Relaxed surfaces of SrSc4O6 (Cmcm)

Miller indices refer to the conventional cell with roughly a = 3.2 Å, b = 10.5 Å, c = 16.2 Å. A slab's termination, or an adsorbate's site, needn't be the most stable one. Unless it was free, the lattice is the bulk crystal's, which may come from another functional.

A (130) slab (60 O, 40 Sc and 10 Sr atoms), relaxed in r2SCAN:
110
Lattice="7.0509 0 0 0 16.0643 0 0 0 27.2633" pbc="T T F"
Sr 1.086 4.016 7.586
O 3.527 4.016 7.724
O 6.165 2.445 8.143
O 6.165 5.587 8.143
Sc 4.133 2.207 8.333
Sc 4.133 5.826 8.333
O 2.035 1.34 8.693
O 2.035 6.692 8.693
Sc 6.944 0.76 8.829
Sc 6.944 7.272 8.829
O 4.884 0.067 9.075
O 4.884 7.966 9.075
Sc 2.785 8.615 9.186
Sc 2.785 15.482 9.186
O 0.615 9.197 9.439
O 0.615 14.9 9.439
Sc 5.653 10.137 9.58
Sc 5.653 13.96 9.58
Sr 1.816 12.048 9.71
O 3.601 10.368 9.838
O 6.343 12.048 9.796
O 3.601 13.729 9.838
O 1.446 4.016 10.028
Sr 6.096 4.016 10.113
O 4.08 2.496 10.374
O 4.08 5.536 10.374
Sc 2.025 2.19 10.664
Sc 2.025 5.842 10.664
O 7.025 1.33 10.917
O 7.025 6.702 10.917
Sc 4.853 0.673 11.179
Sc 4.853 7.359 11.179
O 2.715 0.038 11.252
O 2.715 7.994 11.252
Sc 0.675 8.728 11.523
Sc 0.675 15.368 11.523
O 5.667 9.44 11.603
O 5.667 14.656 11.603
Sc 3.562 10.122 11.962
Sc 3.562 13.974 11.962
O 1.477 10.488 12.154
O 1.477 13.608 12.154
O 4.14 12.048 12.335
Sr 6.579 12.048 12.361
Sr 4.021 4.016 12.523
O 6.476 4.016 12.498
O 1.992 2.475 12.764
O 1.992 5.557 12.764
Sc 6.972 2.134 12.994
Sc 6.972 5.898 12.994
O 4.924 1.527 13.195
O 4.924 6.505 13.195
Sc 2.883 0.656 13.427
Sc 2.883 7.376 13.427
O 0.672 0 13.632
O 0.672 8.032 13.632
Sc 5.512 8.688 13.836
Sc 5.512 15.408 13.836
O 3.471 9.559 14.068
O 3.471 14.538 14.068
Sc 1.423 10.166 14.269
Sc 1.423 13.931 14.269
O 6.403 10.507 14.5
O 6.403 13.59 14.5
Sr 4.374 12.048 14.741
O 1.919 12.048 14.765
Sr 1.816 4.016 14.902
O 4.255 4.016 14.928
O 6.918 2.456 15.109
O 6.918 5.576 15.109
Sc 4.832 2.09 15.302
Sc 4.832 5.942 15.302
Sc 0.669 0.696 15.74
O 2.728 1.408 15.66
O 2.728 6.624 15.66
Sc 0.669 7.336 15.74
O 5.68 8.07 16.011
O 5.68 16.026 16.011
Sc 3.542 8.705 16.085
Sc 3.542 15.391 16.085
O 1.37 9.362 16.346
O 1.37 14.734 16.346
Sc 6.37 10.222 16.599
Sc 6.37 13.875 16.599
O 4.315 10.528 16.889
O 4.315 13.569 16.889
Sr 2.299 12.048 17.15
O 6.948 12.048 17.236
O 4.794 2.335 17.425
O 4.794 5.697 17.425
O 2.052 4.016 17.467
Sr 6.579 4.016 17.553
Sc 2.742 2.105 17.683
Sc 2.742 5.927 17.683
O 0.729 1.165 17.824
O 0.729 6.867 17.824
Sc 5.61 0.583 18.077
Sc 5.61 7.449 18.077
O 3.511 8.099 18.188
O 3.511 15.998 18.188
Sc 1.451 8.792 18.434
Sc 1.451 15.305 18.434
O 6.36 9.372 18.57
O 6.36 14.725 18.57
Sc 4.262 10.239 18.93
Sc 4.262 13.858 18.93
O 2.229 10.477 19.12
O 2.229 13.619 19.12
O 4.868 12.048 19.54
Sr 0.258 12.048 19.678

A (132) slab (60 O, 40 Sc and 10 Sr atoms), relaxed in r2SCAN:
110
Lattice="7.0509 0 0 -2.7983 16.7319 0 0 0 28.0988" pbc="T T F"
Sc 2.553 7.529 8.005
O 0.69 8.271 8.295
Sc -1.284 8.914 8.664
O 3.61 8.969 8.781
Sr 3.851 2.25 9.269
Sr 1.793 10.644 9.269
O -0.717 10.723 9.301
O 1.896 0.59 9.429
O 6.28 2.174 9.418
Sc 6.912 0.289 9.542
Sc -1.418 12.608 9.595
Sc 2.758 14.118 9.61
Sc -0.111 15.522 9.632
O 2.683 6.523 9.709
O 0.611 13.511 9.716
O -2.182 14.783 9.694
O 2.019 16.106 9.664
O 3.59 12.264 9.764
Sc 0.579 7.055 10.049
O 1.907 3.562 10.339
Sc -0.133 3.772 10.421
O 5.68 7.844 10.436
Sc 3.598 8.253 10.811
O 4.82 4.538 11.217
Sc 2.741 5.106 11.234
O 1.472 8.54 11.182
O 6.862 0.039 11.595
O 4.241 1.603 11.694
O 4.098 9.97 11.728
O -1.391 12.68 11.725
Sr 1.83 1.564 11.753
Sr -0.494 9.989 11.762
Sc 0.667 13.386 11.843
O 2.704 14.163 11.774
O -0.038 15.503 11.807
Sc 2.007 16.39 11.785
O 0.733 5.761 11.896
Sc 3.551 11.951 11.885
Sc -2.209 14.795 11.881
O 1.471 11.516 11.961
Sc 5.62 6.345 12.076
O -0.176 3.001 12.479
O 3.459 6.858 12.558
Sc 4.811 3.186 12.783
Sc 1.431 7.621 13.02
O 2.774 3.985 13.294
O -0.656 7.815 13.362
Sc 0.602 4.5 13.631
O 1.979 16.091 13.889
O 5.597 5.095 14.049
O 1.955 9.257 14.044
Sr 4.4 9.317 14.045
O 0.672 13.461 14.049
Sc 2.882 14.144 14.036
O -2.134 15.057 14.045
Sc -0.094 15.7 14.017
O 2.187 0.932 14.055
Sr 6.794 0.872 14.054
Sc 1.438 11.221 14.081
O 3.478 11.864 14.054
Sc -1.538 12.777 14.063
O -0.635 10.83 14.21
Sc 3.54 5.69 14.468
O 4.798 2.374 14.737
O 1.368 6.204 14.805
Sc 2.711 2.568 15.079
Sc -0.668 7.004 15.316
O 0.684 3.331 15.541
O 4.318 7.188 15.62
Sc 5.573 3.844 16.023
O -0.127 15.406 16.138
O 3.409 4.428 16.203
Sc 3.553 12.126 16.218
Sc -2.207 14.971 16.214
Sr 4.636 0.2 16.337
Sr 2.312 8.625 16.346
Sc -0.663 10.531 16.314
O 1.382 11.418 16.292
O -1.36 12.758 16.325
Sc 0.677 13.536 16.256
O 0.044 0.219 16.371
O -0.099 8.586 16.405
O 2.735 14.241 16.374
O 4.331 10.151 16.503
O 2.671 1.649 16.917
Sc 1.401 5.083 16.864
O -0.678 5.651 16.882
Sc 0.544 1.936 17.288
O 5.513 2.345 17.662
Sc 4.275 6.417 17.678
O 2.235 6.627 17.76
Sc 3.563 3.134 18.05
O -2.246 14.657 18.335
O 1.459 3.666 18.39
O -0.675 10.815 18.434
O 3.526 12.138 18.405
O 0.733 13.41 18.383
Sc 1.455 11.399 18.467
Sc -1.414 12.803 18.489
Sc 2.762 14.313 18.504
Sc 4.281 9.9 18.557
O 4.913 8.015 18.68
O 2.246 9.599 18.67
Sr 0.292 7.939 18.83
O 2.061 16.198 18.798
Sr -0.449 16.277 18.83
O 0.533 1.221 19.318
Sc 5.426 1.275 19.434
O 3.453 1.919 19.804
Sc 1.589 2.661 20.094

A (013) slab (60 O, 40 Sc and 10 Sr atoms), relaxed in r2SCAN:
110
Lattice="3.1615 0 0 0 35.1882 0 0 0 27.1832" pbc="T T F"
Sc 0 5.517 7.734
Sc 1.581 2.65 7.796
Sr 0 34.769 8.448
O 1.581 21.192 8.458
O 0 3.807 8.681
O 1.581 17.561 8.713
O 1.581 29.96 8.817
Sc 0 22.366 8.885
O 1.581 23.987 8.864
Sc 0 25.473 8.92
Sc 0 28.507 8.948
O 1.581 6.391 9.019
O 0 9.165 9.029
O 1.581 12 9.035
O 0 14.806 8.983
O 1.581 32.931 8.978
Sr 0 19.179 9.052
O 1.581 26.96 9.091
Sc 0 31.445 9.088
O 1.581 1.26 9.229
Sc 1.581 15.9 9.546
Sc 0 12.972 9.717
Sc 1.581 10.091 9.762
Sc 0 7.406 10.146
Sr 1.581 4.28 10.685
O 0 22.09 10.888
O 0 25.524 10.926
O 1.581 8.467 11.143
Sc 1.581 30 11.143
O 1.581 13.878 11.244
O 0 16.608 11.241
O 0 28.391 11.196
Sc 1.581 33.088 11.16
Sc 1.581 1.054 11.264
O 0 11.236 11.283
O 1.581 19.455 11.28
Sc 1.581 26.928 11.311
O 0 31.598 11.3
O 0 34.668 11.256
O 0 2.449 11.565
O 0 5.868 11.616
Sr 1.581 23.745 11.741
Sc 0 20.561 12.161
Sc 1.581 17.693 12.271
Sc 0 14.831 12.406
Sc 1.581 11.985 12.5
Sr 0 8.84 13.021
O 1.581 26.607 13.298
O 1.581 30.125 13.257
O 1.581 33.047 13.42
O 0 13.103 13.488
Sc 0 34.61 13.536
O 1.581 0.976 13.592
Sc 0 2.529 13.647
Sc 0 5.666 13.583
O 1.581 15.873 13.628
O 0 18.57 13.592
O 1.581 21.266 13.555
Sc 0 31.474 13.601
O 0 24.037 13.696
O 1.581 4.092 13.764
O 1.581 7.015 13.926
O 1.581 10.532 13.885
Sr 0 28.299 14.163
Sc 1.581 25.154 14.684
Sc 0 22.308 14.777
Sc 1.581 19.446 14.912
Sc 0 16.578 15.022
Sr 1.581 13.395 15.442
O 0 31.271 15.567
O 0 34.691 15.618
Sc 1.581 0.897 15.92
O 0 2.472 15.927
O 0 5.541 15.883
Sc 1.581 10.211 15.872
O 1.581 17.684 15.903
O 0 20.531 15.942
O 1.581 23.261 15.939
O 0 25.903 15.9
Sc 1.581 4.051 16.023
Sc 1.581 7.139 16.041
O 0 8.748 15.987
O 1.581 28.672 16.04
O 0 11.616 16.257
O 0 15.05 16.295
Sr 1.581 32.859 16.499
Sc 0 29.734 17.037
Sc 1.581 27.048 17.421
Sc 0 24.167 17.466
Sc 1.581 21.239 17.637
O 1.581 0.691 17.955
Sc 0 5.695 18.095
O 1.581 10.179 18.092
Sr 0 17.96 18.131
O 1.581 25.139 18.149
O 1.581 4.208 18.205
Sc 0 8.632 18.235
O 0 22.333 18.2
O 0 27.974 18.154
O 1.581 30.748 18.164
Sc 0 11.666 18.263
O 1.581 13.152 18.319
Sc 0 14.773 18.298
O 1.581 7.179 18.366
O 1.581 19.579 18.471
O 0 33.332 18.502
Sr 0 2.37 18.735
O 1.581 15.947 18.726
Sc 0 31.622 19.449
Sc 1.581 34.489 19.387

A (114) slab (60 O, 40 Sc and 10 Sr atoms), relaxed in r2SCAN:
110
Lattice="5.4521 0 0 -1.7857 20.1131 0 0 0 27.8254" pbc="T T F"
Sc 1.352 19.806 7.682
Sr 4.073 12.808 7.857
Sc 4.579 7.948 8.162
Sc 3.494 17.636 8.334
O 2.952 1.495 8.414
Sc 1.956 9.687 8.36
O -0.227 18.798 8.366
O 0.72 13.514 8.781
Sr 0.541 0.99 9.011
O -0.12 3.269 9.103
O -0.028 6.438 9.317
O 0.209 9.158 9.255
O 2.677 11.287 9.254
O 1.721 16.55 9.257
O 2.449 19.166 9.34
O 2.693 4.755 9.411
O 2.863 8.085 9.405
Sc 0.129 15.288 9.398
Sc 3.505 2.945 9.688
Sc 0.799 4.679 10.044
Sc 0.734 18.248 10.133
O 3.524 14.013 10.24
Sc 1.749 12.757 10.288
Sc 3.62 6.275 10.43
Sc 1.067 7.855 10.648
O -0.931 16.934 10.58
Sr 4.017 9.985 10.945
Sc 2.709 15.824 10.96
O 0.033 20.028 11.008
O 0.163 11.834 11.236
O 4.314 1.66 11.29
O 1.788 3.064 11.5
O 0.844 14.638 11.487
O 4.638 4.637 11.624
O 1.816 6.132 11.74
Sr 3.288 19.369 11.747
O 4.683 7.514 11.776
O 1.76 9.349 11.884
Sc -0.918 13.388 11.948
O 1.681 17.403 11.886
Sc 2.535 1.212 12.295
O 2.717 12.29 12.471
Sc -0.122 16.51 12.549
Sc -0.105 2.851 12.567
Sc 2.762 4.485 12.812
Sc 1.05 10.924 12.875
O 3.628 15.18 12.949
Sc 0.121 6.132 13.06
Sc 1.772 14.048 13.439
O -0.823 18.176 13.444
Sr 3.049 8.107 13.533
O -0.77 10.042 13.546
O 1.69 19.991 13.662
O 0.898 1.278 13.753
O 3.619 2.774 13.913
O 0 12.831 13.913
O 0.888 4.27 14.072
O 3.762 5.67 14.163
O 0.77 15.619 14.279
Sr 2.403 17.554 14.292
O 0.823 7.485 14.381
Sc 3.681 11.614 14.387
Sc -0.121 19.529 14.766
O 1.824 10.481 14.877
Sc 4.476 1.063 15.013
Sc -1.05 14.737 14.951
Sc 1.89 2.697 15.258
Sc 0.122 9.151 15.276
O 2.735 13.371 15.354
Sc 4.703 4.336 15.53
O 3.771 8.259 15.94
Sc 0.918 12.274 15.877
O 3.692 16.312 15.941
O 0.769 18.147 16.049
Sr 2.164 6.292 16.078
O 3.636 19.529 16.086
O 2.6 0.911 16.202
O -0.002 2.484 16.325
O -0.844 11.023 16.338
O 2.924 3.888 16.535
O -0.163 13.828 16.59
O -0.033 5.633 16.818
Sc 2.743 9.838 16.865
Sr 1.435 15.676 16.88
O 0.931 8.727 17.245
Sc -1.067 17.806 17.177
Sc 1.832 19.386 17.396
Sc 3.703 12.904 17.537
O 1.929 11.648 17.585
Sc 4.718 7.413 17.692
Sc 0.986 0.869 17.781
Sc 3.733 2.603 18.137
O 4.544 0.793 18.414
Sc -0.129 10.373 18.427
O 2.589 17.576 18.42
O 3.003 6.495 18.486
O 0.028 19.223 18.508
O 3.731 9.111 18.568
O 2.775 14.375 18.572
O -0.209 16.503 18.571
O 1.906 2.279 18.722
Sr 1.245 4.558 18.814
O -0.72 12.147 19.044
O 4.286 4.053 19.411
O 0.227 6.864 19.459
Sc 1.958 8.025 19.491
Sc 3.496 15.974 19.466
Sc 0.874 17.713 19.664
Sr 1.379 12.853 19.968
Sc 4.1 5.855 20.143

A (132) slab (60 O, 40 Sc and 10 Sr atoms), relaxed in r2SCAN:
110
Lattice="7.0509 0 0 -2.7983 16.7319 0 0 0 26.3632" pbc="T T F"
Sc 0.59 9.731 7.823
Sr 3.943 11.441 7.909
Sc -0.124 6.69 8.006
O -1.316 9.884 8.117
Sr 5.952 2.892 8.334
O 1.745 6.062 8.287
O 1.458 11.428 8.432
O 4.004 1.225 8.547
O 1.352 2.77 8.575
Sc 1.975 0.897 8.672
Sc 0.713 13.28 8.729
Sc -2.173 14.754 8.747
O 6.948 0.01 8.785
O 2.733 14.168 8.85
O -0.067 15.428 8.817
Sc 2.019 16.173 8.763
O 5.019 7.117 8.894
Sc 2.899 7.603 8.913
O -1.34 12.906 8.91
Sc 1.957 4.437 9.448
O 3.999 4.21 9.498
O 0.604 8.304 9.531
Sc -1.449 8.995 9.899
O 3.555 9.07 10.258
O -0.085 5.287 10.364
Sc 4.853 5.729 10.409
O 1.928 0.676 10.726
O 6.351 2.272 10.81
Sr 1.717 10.613 10.834
Sc 6.917 0.319 10.909
Sr 3.935 2.211 10.868
O -0.749 10.613 10.919
O 0.727 13.34 10.866
O -2.227 14.812 10.914
O 2.081 16.158 10.933
O 2.813 6.441 10.979
Sc -1.38 12.539 10.993
Sc 2.795 14.03 10.98
Sc -0.088 15.441 11.009
O 3.608 12.172 11.143
Sc 0.684 7.029 11.297
O 1.93 3.667 11.581
O 5.588 7.529 11.743
Sc -0.119 3.842 11.885
Sc 3.561 8.249 12.163
O 4.914 4.651 12.441
O 1.477 8.479 12.524
Sc 2.72 5.128 12.743
O 6.895 0.018 13.012
Sc 2.031 16.354 13.136
Sr 1.849 1.528 13.173
O 4.311 1.603 13.203
O 0.672 5.749 13.182
O 4.084 9.894 13.16
Sr -0.505 9.97 13.19
Sc 3.566 11.876 13.228
O -1.436 12.527 13.184
Sc 0.597 13.426 13.193
O 2.798 14.115 13.182
Sc -2.051 14.804 13.17
O -0.018 15.703 13.18
O 1.5 11.48 13.351
Sc 5.675 6.37 13.62
O -0.133 3.018 13.839
O 3.481 6.847 13.922
Sc 4.833 3.249 14.201
Sc 1.463 7.656 14.478
O 2.807 3.969 14.62
O -0.586 7.831 14.782
Sc 0.66 4.468 15.066
O 1.989 16.057 15.22
O 2.093 0.885 15.444
O 5.582 5.057 15.384
O 3.515 12.071 15.431
Sc -1.366 12.788 15.354
O 0.773 13.418 15.449
Sc 2.802 14.2 15.384
Sc -0.075 15.69 15.37
Sr 6.678 0.885 15.529
Sr 4.46 9.287 15.496
Sc 1.478 11.179 15.454
O -2.181 14.89 15.497
O 2.044 9.226 15.554
O -0.584 10.822 15.637
Sc 3.542 5.768 15.955
O 1.429 6.211 15.999
O 4.84 2.428 16.105
Sc 2.793 2.503 16.464
O 0.74 3.194 16.832
Sc -0.613 7.061 16.915
O 4.395 7.288 16.865
Sc 5.496 3.895 17.45
O 3.376 4.38 17.469
O -1.388 12.802 17.546
O 2.864 14.061 17.513
O -0.114 15.324 17.453
O 1.447 11.488 17.579
Sc 3.577 12.057 17.6
Sc 0.719 13.475 17.617
Sc -2.168 14.95 17.635
Sc -0.631 10.6 17.691
O -0.008 8.728 17.788
O 4.391 10.272 17.816
O 6.937 0.069 17.931
Sr 2.443 8.605 18.029
O -0.401 5.435 18.076
O 2.66 1.614 18.247
Sc 1.468 4.808 18.357
Sr 4.452 0.057 18.454
Sc 0.754 1.767 18.54

A (131) slab (60 O, 40 Sc and 10 Sr atoms), relaxed in r2SCAN with the first 43 atoms held:
110
Lattice="7.0509 0 0 2.1263 16.2338 0 0 0 27.7512" pbc="T T F"
O 2.798 7.274 11.833
Sc 7.728 7.914 12.137
Sr 3.994 3.143 12.33
O 2.002 1.555 12.427
O 6.434 3.131 12.411
O 5.621 8.568 12.456
Sc 6.961 1.186 12.612
O 4.9 0.406 12.763
Sc 3.56 9.272 12.824
O 2.002 4.637 12.876
Sc 4.919 15.922 12.882
O 2.798 15.222 12.991
O 1.469 9.573 13.106
Sc 7.728 14.523 13.1
Sc 6.961 4.939 13.158
O 5.621 13.805 13.218
Sc 3.56 13.025 13.37
O 4.9 5.643 13.526
O 4.087 11.079 13.571
O 8.52 12.655 13.555
Sr 6.527 11.068 13.652
Sc 2.793 6.297 13.845
O 7.723 6.937 14.149
Sc 5.602 7.576 14.452
Sr 1.868 2.806 14.645
O 6.926 1.218 14.742
O 4.308 2.794 14.726
O 3.495 8.231 14.771
Sc 4.835 0.848 14.927
O 2.774 0.069 15.079
Sc 1.433 8.934 15.139
O 6.926 4.3 15.191
Sc 2.793 15.585 15.197
O 7.723 14.885 15.306
O 6.393 9.236 15.421
Sc 5.602 14.185 15.415
Sc 4.835 4.602 15.473
O 3.495 13.468 15.534
Sc 8.484 12.688 15.685
O 2.774 5.306 15.841
O 1.961 10.742 15.886
O 6.393 12.318 15.87
Sr 4.4 10.73 15.967
Sr 1.109 3.883 7.537
O 3.548 3.882 7.686
O 6.182 2.278 7.874
Sr 3.829 12.101 7.862
Sc 4.154 2.001 8.02
Sc 6.966 0.495 8.294
O 2.08 1.086 8.263
O 6.202 5.38 8.311
O 7.007 16.022 8.441
Sc 4.924 15.344 8.467
Sc 4.164 5.582 8.554
O 1.653 12.181 8.689
Sc 7.794 13.822 8.659
O 2.769 14.806 8.686
O 5.692 13.474 8.886
O 2.104 6.415 9.025
Sc 6.983 6.937 9.265
O 4.911 7.556 9.651
Sc 2.862 8.262 9.752
O 1.486 3.537 9.971
Sr 6.138 3.533 10.041
O 4.098 1.963 10.097
O 7.674 8.738 10.176
Sc 2.003 1.626 10.307
Sc 5.646 9.634 10.414
O 7.026 0.753 10.453
O 4.117 4.971 10.525
Sc 4.87 0.076 10.594
O 4.878 15.604 10.665
Sc 2.041 5.288 10.846
O 3.611 9.798 10.838
O 7.719 14.228 10.825
Sc 2.816 14.863 10.796
Sr 1.717 11.393 10.958
Sc 5.638 13.292 10.962
O 6.287 11.394 11.136
O 7.034 6.016 11.212
O 3.616 13.046 11.26
Sc 4.887 6.633 11.581
Sc 7.733 5.945 16.104
O 5.632 6.572 16.437
Sc 3.528 7.232 16.697
O 4.783 0.807 17.017
O 1.375 7.861 17.065
Sc 2.732 0.508 17.231
O 2.08 2.431 17.233
Sr 6.66 2.347 17.34
O 2.806 15.868 17.327
O 4.81 3.995 17.469
Sc 6.437 8.771 17.507
Sc 7.725 15.222 17.463
O 5.625 14.548 17.561
O 8.434 13.237 17.746
Sc 3.544 13.857 17.659
Sc 2.749 4.274 17.783
O 4.35 8.93 17.779
Sc 6.321 12.399 17.945
O 0.749 5.125 18.107
O 4.308 12.08 18.129
Sc 5.732 5.577 18.346
O 6.919 10.529 18.271
Sr 2.276 10.558 18.543
O 3.525 6.241 18.653
Sc 1.402 7.032 19.03
O 6.363 7.422 19.162
Sc 4.263 7.898 19.529
O 2.436 8.485 19.928

A (133) slab (60 O, 40 Sc and 10 Sr atoms), relaxed in r2SCAN with the first 45 atoms held:
110
Lattice="7.0509 0 0 -0.672 17.5307 0 0 0 27.3396" pbc="T T F"
O 0.672 4.55 11.526
O 6.926 1.732 11.835
Sc 5.602 5.087 11.988
O 4.087 8.698 12.063
Sr 6.527 8.666 12.138
Sc 4.835 1.948 12.187
Sc 3.56 10.628 12.383
O 5.621 11.42 12.443
O 3.495 5.634 12.468
O 1.469 10.223 12.464
Sc 0.677 12.144 12.518
O 2.798 12.847 12.598
O 2.774 2.53 12.728
Sc 4.919 13.551 12.678
O 4.128 15.472 12.732
O -0.025 14.275 12.753
Sc 2.037 15.066 12.812
Sc 1.433 6.215 13.009
O 1.509 16.996 13.132
Sr 6.121 17.029 13.058
Sc 0.667 3.077 13.208
O 6.393 6.432 13.36
O 5.597 3.614 13.67
O 4.8 0.795 13.979
Sc 3.476 4.15 14.132
O 1.961 7.761 14.207
Sc 2.709 1.012 14.331
Sr 4.4 7.729 14.282
Sc 1.433 9.691 14.527
O 1.368 4.697 14.612
O 6.393 9.286 14.607
O 3.495 10.483 14.587
Sc 5.602 11.207 14.662
O 0.672 11.911 14.742
Sc 2.793 12.614 14.822
O 0.647 1.593 14.872
O 4.9 13.338 14.897
O 2.002 14.535 14.876
Sc -0.089 14.13 14.956
Sc 6.358 5.279 15.152
Sr 3.994 16.092 15.202
O 6.434 16.06 15.276
Sc 5.591 2.14 15.352
O 4.267 5.495 15.504
O 3.47 2.677 15.814
Sr 3.849 11.117 6.921
O 1.656 10.993 7.67
Sc 2.568 6.889 7.99
Sc 0.748 12.593 8.053
O 5.7 12.204 8.187
O 2.767 13.542 8.333
Sc 4.924 14.117 8.26
O 0.671 7.453 8.407
O -0.048 14.78 8.405
Sc 2.044 15.504 8.468
O 1.256 17.325 8.501
Sr 3.885 1.46 8.566
O 4.207 16.075 8.567
Sc 6.275 17.013 8.584
O 6.309 1.354 8.701
Sc 5.742 8.073 8.816
O 3.582 8.147 9.046
O 2.664 5.601 9.527
Sr 1.696 9.685 9.691
O 1.944 2.595 9.772
O 6.271 9.668 9.832
Sc -0.097 2.791 9.927
Sc 0.562 6.056 9.961
Sc 5.635 11.558 10.172
O 0.682 12.443 10.248
O 3.615 11.194 10.354
Sc 2.812 13.068 10.389
O 4.878 13.811 10.45
O 5.652 6.739 10.462
Sc -0.052 14.509 10.571
O 2.102 15.207 10.612
O 6.224 16.461 10.58
Sc 4.132 16.084 10.697
O 4.829 3.466 10.792
Sr 1.889 0.449 10.947
O 4.296 0.481 10.884
Sc 2.745 4 10.876
Sc 3.577 7.151 10.899
O 1.453 7.348 11.296
O 2.006 17.368 16.038
O -0.227 6.872 16.345
Sc 0.574 0.081 16.438
O 6.354 3.741 16.517
Sc 1.399 3.31 16.58
Sr 2.199 6.883 16.634
Sc 6.311 8.755 16.608
O 4.294 8.448 16.712
O 1.367 9.653 16.655
Sc 3.535 10.273 16.742
O 5.618 10.989 16.823
O 5.536 0.426 16.868
Sc 0.68 11.661 16.905
O 2.802 12.294 16.945
O -0.134 13.536 16.974
Sc 4.866 13.131 17.06
Sc 4.295 4.185 17.214
Sc 3.59 1.123 17.368
O 2.416 4.655 17.572
Sr 1.737 15.018 17.646
O 4.211 14.979 17.584
O 1.479 1.639 17.801
O -0.107 16.608 18.332
Sc 4.794 16.644 18.482
O 2.808 17.232 18.943
Sc 1.604 0.378 19.332

A (012) slab (48 O, 32 Sc and 8 Sr atoms), relaxed in r2SCAN:
88
Lattice="3.1615 0 0 0 26.3379 0 0 0 29.2837" pbc="T T F"
O 0 21.602 7.942
O 1.581 24.445 8.091
O 1.581 1.833 8.397
Sc 0 19.696 8.502
Sc 1.581 22.654 8.622
Sr 0 26.037 8.663
Sc 0 2.912 9.031
O 1.581 4.583 9.252
Sc 0 6.005 9.645
O 0 18.018 9.794
O 1.581 7.487 9.941
O 1.581 20.513 10.087
Sc 0 9.072 10.316
O 1.581 10.597 10.362
O 0 23.18 10.397
Sr 0 15.404 10.601
Sc 0 11.981 10.781
O 0 2.351 10.929
O 1.581 26.016 10.865
Sc 1.581 18.47 11.026
O 1.581 13.504 11.231
Sc 0 21.263 11.332
Sc 1.581 24.116 11.549
O 0 5.725 11.593
O 1.581 16.631 11.938
Sc 0 0.589 11.991
Sr 1.581 3.759 12.117
Sc 1.581 7.076 12.185
O 0 19.424 12.207
O 0 8.52 12.487
Sc 1.581 10.136 12.64
O 1.581 22.145 12.649
O 0 24.749 12.953
O 0 11.731 13.087
O 1.581 1.262 13.344
Sc 1.581 13.215 13.267
O 0 14.656 13.806
Sc 1.581 16.212 13.914
O 0 3.808 14.115
O 1.581 6.388 14.11
Sc 0 22.715 14.105
Sr 1.581 19.461 14.172
O 0 17.474 14.5
Sc 1.581 25.605 14.452
Sc 0 1.811 14.831
O 1.581 9.943 14.784
Sr 0 7.956 15.112
Sc 1.581 4.701 15.178
O 0 21.028 15.174
O 1.581 23.609 15.169
Sc 0 11.205 15.37
O 1.581 12.76 15.477
O 0 26.155 15.94
Sc 0 14.201 16.016
O 1.581 15.686 16.197
O 1.581 2.667 16.331
O 0 5.271 16.635
Sc 0 17.28 16.643
O 1.581 18.897 16.797
O 1.581 7.992 17.077
Sc 0 20.34 17.099
Sr 0 23.657 17.167
Sc 1.581 0.489 17.292
O 0 10.785 17.346
Sc 0 3.3 17.734
O 1.581 21.691 17.69
Sc 1.581 6.153 17.951
O 0 13.912 18.053
Sc 0 8.947 18.258
O 0 1.4 18.419
O 1.581 25.066 18.355
Sc 1.581 15.435 18.503
Sr 1.581 12.012 18.683
O 1.581 4.236 18.886
O 0 16.819 18.921
Sc 1.581 18.345 18.968
O 0 6.904 19.196
O 0 19.93 19.343
O 1.581 9.398 19.489
Sc 1.581 21.411 19.639
O 0 22.834 20.031
Sc 1.581 24.505 20.253
Sr 1.581 1.379 20.621
Sc 0 4.762 20.662
Sc 1.581 7.72 20.781
O 0 25.583 20.887
O 0 2.971 21.192
O 1.581 5.814 21.342

A (001) slab (24 O, 16 Sc and 4 Sr atoms), relaxed in r2SCAN:
44
Lattice="3.1615 0 0 0 10.4358 0 0 0 31.4643" pbc="T T F"
Sr 0 8.936 7.483
O 1.581 7.342 7.808
O 1.581 10.182 9.051
O 0 4.984 9.331
Sc 1.581 6.242 9.327
Sc 0 0.953 9.861
O 1.581 2.42 10.429
O 0 7.567 10.477
Sc 0 3.816 10.924
Sc 1.581 9.072 10.936
O 1.581 5.139 11.774
O 0 10.317 11.79
Sc 1.581 1.343 12.373
Sc 0 6.59 12.371
O 0 2.848 13.032
O 1.581 8.002 13.023
Sc 0 9.359 13.811
Sc 1.581 4.115 13.854
O 0 5.521 14.143
O 1.581 0.304 14.212
Sr 0 1.547 15.738
O 1.581 3.409 15.727
Sr 1.581 6.765 15.727
O 0 8.627 15.738
O 1.581 0.303 17.322
O 0 5.522 17.252
Sc 0 9.333 17.61
Sc 1.581 4.141 17.653
O 0 2.784 18.441
O 1.581 8.066 18.432
Sc 1.581 1.372 19.093
Sc 0 6.561 19.091
O 1.581 5.099 19.674
O 0 10.357 19.69
Sc 0 3.854 20.528
Sc 1.581 9.034 20.54
O 1.581 2.349 20.988
O 0 7.638 21.035
Sc 1.581 6.171 21.603
Sc 0 1.024 22.137
O 1.581 10.202 22.134
O 0 4.964 22.414
O 0 2.124 23.656
Sr 1.581 3.718 23.982
